Relaxed point defects in K24Ir8O33 (Cmm2)

Each is one defect in a periodic cell, named by the atoms that it adds and removes. Nearby atoms may have rearranged, and its site needn't be the most stable one. Unless it was free, the lattice is the bulk crystal's, which may come from another functional.

One O vacancy (Ir16K48O65), relaxed in r2SCAN:
129
Lattice="8.8584 0 0 0 8.9231 0 -13.2876 -13.3846 29.0854" pbc="T T T"
Ir 0.025 0 0.026
K 4.427 0 0.018
O 7.068 0 0.016
O 0 1.896 0.025
O 4.367 2.604 0.026
O 2.534 4.462 0.03
Ir 4.38 4.462 0.026
O 6.223 4.462 0.021
K 8.815 4.462 0.025
O 4.367 6.32 0.026
O 0 7.028 0.025
O 0.979 0 1.541
K 6.66 2.253 1.895
K 6.66 6.67 1.895
K 2.167 2.342 1.987
K 2.167 6.581 1.987
O 6.287 0 3.492
Ir 4.452 0 3.735
O 4.45 1.854 3.715
K 4.423 4.462 3.746
O 6.991 4.462 3.711
O 4.45 7.069 3.715
O -0.017 2.616 3.789
Ir -0.021 4.462 3.771
O 1.833 4.462 3.8
O -0.017 6.307 3.789
K 0.017 0 3.947
O 2.642 0 4.067
K -2.233 -2.24 5.539
K -2.233 2.24 5.539
K 2.212 -2.248 5.592
K 2.212 2.248 5.592
O -1.874 0 7.272
K 4.394 0 7.322
O -2.595 4.462 7.323
O 4.416 -2.611 7.357
O -0.027 -1.851 7.378
Ir -0.027 0 7.39
O -0.027 1.851 7.378
O 4.416 2.611 7.357
K -0.015 4.462 7.385
O 2.569 4.462 7.405
Ir 4.417 4.462 7.362
O 1.815 0 7.502
K -2.239 -2.227 9.157
K 2.2 -2.23 9.188
K -2.239 2.227 9.157
K 2.2 2.23 9.188
O -1.867 -4.462 10.939
O -2.595 0 10.926
K -4.448 -4.462 10.973
Ir -0.02 -4.462 10.97
O 1.828 -4.462 10.998
O -0.019 -2.611 10.972
O -4.442 -1.851 10.969
Ir -4.442 0 10.97
K -0.012 0 10.97
O 2.57 0 11.019
O -4.442 1.851 10.969
O -0.019 2.611 10.972
K -2.231 -2.23 12.76
K 2.197 -2.231 12.779
K -2.231 2.23 12.76
K 2.197 2.231 12.779
O -2.6 -4.462 14.537
O -1.866 0 14.541
O -4.447 -6.312 14.571
O -6.295 -4.462 14.594
Ir -4.447 -4.462 14.568
K -0.018 -4.462 14.571
O -4.447 -2.611 14.571
O -0.018 -1.85 14.573
K -4.448 0 14.566
Ir -0.018 0 14.57
O 1.829 0 14.594
O -0.018 1.85 14.573
K -6.661 -6.692 16.377
K -2.233 -6.693 16.359
K -6.661 -2.231 16.377
K -2.233 -2.23 16.359
O -1.861 -4.462 18.119
O -2.601 0 18.143
O -4.448 -7.073 18.167
O -0.015 -6.312 18.169
O -7.025 -4.462 18.211
K -4.443 -4.462 18.166
Ir -0.015 -4.462 18.168
O -0.015 -2.611 18.169
O -4.448 -1.85 18.167
O -6.297 0 18.197
Ir -4.449 0 18.168
K -0.019 0 18.164
K -6.668 -6.687 19.98
K -2.23 -6.691 19.95
K -6.668 -2.236 19.98
K -2.23 -2.232 19.95
O -2.614 -4.462 21.646
O -1.86 -8.923 21.74
Ir -4.457 -4.462 21.749
Ir -8.871 -8.923 21.776
O -7.024 -8.923 21.816
K -4.444 -8.923 21.75
O -8.872 -7.073 21.776
O -4.457 -6.312 21.755
K -8.894 -4.462 21.816
O -4.457 -2.611 21.755
O -8.872 -1.85 21.776
O -6.303 -4.462 21.867
K -2.217 -6.71 23.545
K -2.217 -2.213 23.545
K -6.66 -6.701 23.596
K -6.66 -2.222 23.596
O -10.643 -4.462 25.059
K -4.408 -4.462 25.202
O -11.454 -8.923 25.341
O -8.837 -11.53 25.423
O -4.446 -10.769 25.352
K -8.864 -8.923 25.387
O -6.296 -8.923 25.418
Ir -4.45 -8.923 25.367
O -4.446 -7.077 25.352
O -8.837 -6.316 25.423
Ir -8.835 -4.462 25.4
O -7 -4.462 25.646
K -6.628 -11.129 27.239
K -11.119 -11.038 27.152
K -11.119 -6.808 27.152
K -6.628 -6.717 27.239
O -12.286 -4.462 27.61
